Relaxed structures from a DFT study of HNMe2 adsorbed on bare GaAs(110)

They can include metastable forms and reference structures, such as a clean host or a free molecule. Learned potentials proposed many of the starting structures, and made any amorphous part.

A slab (As30C2Ga30H7N), relaxed in r2SCAN+rVV10 with the first 24 atoms held:
70
Lattice="11.9803 0 0 0 11.2952 0 0 0 29" pbc="T T F"
As 1.997 1.584 5
As 5.99 1.583 5.001
As 9.984 1.584 5
As 1.997 7.231 5
As 5.99 7.231 5
As 9.984 7.231 5
Ga 0 0.397 5.671
Ga 3.993 0.396 5.671
Ga 7.987 0.396 5.671
Ga 0 6.044 5.671
Ga 3.993 6.044 5.671
Ga 7.987 6.044 5.671
Ga 1.996 2.787 7.159
Ga 5.99 2.787 7.159
Ga 9.984 2.787 7.159
As 0 4.211 7.239
As 3.993 4.21 7.239
As 7.987 4.21 7.239
Ga 1.997 8.434 7.158
Ga 5.99 8.434 7.159
Ga 9.984 8.434 7.158
As 0 9.858 7.238
As 3.994 9.858 7.238
As 7.987 9.858 7.238
As 1.997 1.428 9.232
As 5.989 1.425 9.226
As 9.985 1.425 9.226
Ga 0.002 5.649 9.231
Ga 3.992 5.649 9.23
Ga 7.987 5.646 9.227
As 1.997 7.085 9.234
As 5.99 7.079 9.229
As 9.984 7.079 9.228
Ga -0.001 11.288 9.237
Ga 3.995 11.288 9.237
Ga 7.987 11.29 9.241
As 4.005 4.204 11.215
As 7.987 4.181 11.199
As 11.969 4.205 11.215
As 4.002 9.863 11.245
As 7.987 9.899 11.243
As 11.972 9.863 11.245
Ga 1.997 2.8 11.292
Ga 5.995 2.758 11.305
Ga 9.98 2.759 11.305
Ga 1.997 8.45 11.301
Ga 6.016 8.45 11.285
Ga 9.959 8.45 11.285
Ga 4 0.427 12.795
Ga 11.974 0.427 12.796
Ga 0.014 6.032 12.779
Ga 3.981 6.032 12.779
Ga 7.987 6 12.758
Ga 7.987 0.207 13.1
As 6.001 7.196 13.431
As 9.973 7.196 13.431
As 1.997 1.603 13.454
As 5.995 1.601 13.457
As 9.979 1.601 13.456
As 1.997 7.233 13.462
H 7.986 9.228 14.293
N 7.986 10.146 14.743
H 5.894 10.067 14.955
H 10.079 10.072 14.951
C 6.772 10.23 15.577
C 9.202 10.228 15.575
H 6.716 11.221 16.025
H 9.256 11.217 16.029
H 6.798 9.469 16.361
H 9.18 9.464 16.355
